Relaxed crystal structures

Zr10Sn7 (P-31m), relaxed in r2SCAN:
{"group": "P-31m", "cell": {"a": 8.666, "c": 5.933}, "sites": [["Zr", "2c", "1/3", "2/3", 0], ["Zr", "2d", "1/3", "2/3", 0.5], ["Zr", "6k", 0.2682, 0, 0.2669], ["Sn", "1a", 0, 0, 0], ["Sn", "6k", 0.3871, 0, 0.7567]]}

Zr2Ni2Hg (P4/mbm), relaxed in r2SCAN:
{"group": "P4/mbm", "cell": {"a": 7.158, "c": 3.29}, "sites": [["Zr", "4g", 0.1687, 0.6687, 0], ["Ni", "4h", 0.3761, 0.8761, 0.5], ["Hg", "2b", 0, 0, 0.5]]}

Zr3BiTe (P21/m), relaxed in r2SCAN:
{"group": "P2_1/m", "cell": {"a": 7.536, "b": 3.913, "c": 8.481, "beta": 91.75}, "sites": [["Zr", "2e", 0.0074, 0.25, 0.3444], ["Zr", "2e", 0.1359, 0.25, 0.9328], ["Zr", "2e", 0.5622, 0.25, 0.1576], ["Bi", "2e", 0.7401, 0.25, 0.8182], ["Te", "2e", 0.2799, 0.25, 0.6043]]}

Zr3BiTe (P4/nmm), relaxed in r2SCAN:
{"group": "P4/nmm", "origin": 2, "cell": {"a": 3.814, "c": 18.462}, "sites": [["Bi", "2c", 0.25, 0.25, 0.0777], ["Zr", "2c", 0.25, 0.25, 0.8483], ["Zr", "2c", 0.25, 0.25, 0.2462], ["Zr", "2c", 0.25, 0.25, 0.6578], ["Te", "2c", 0.25, 0.25, 0.4104]]}
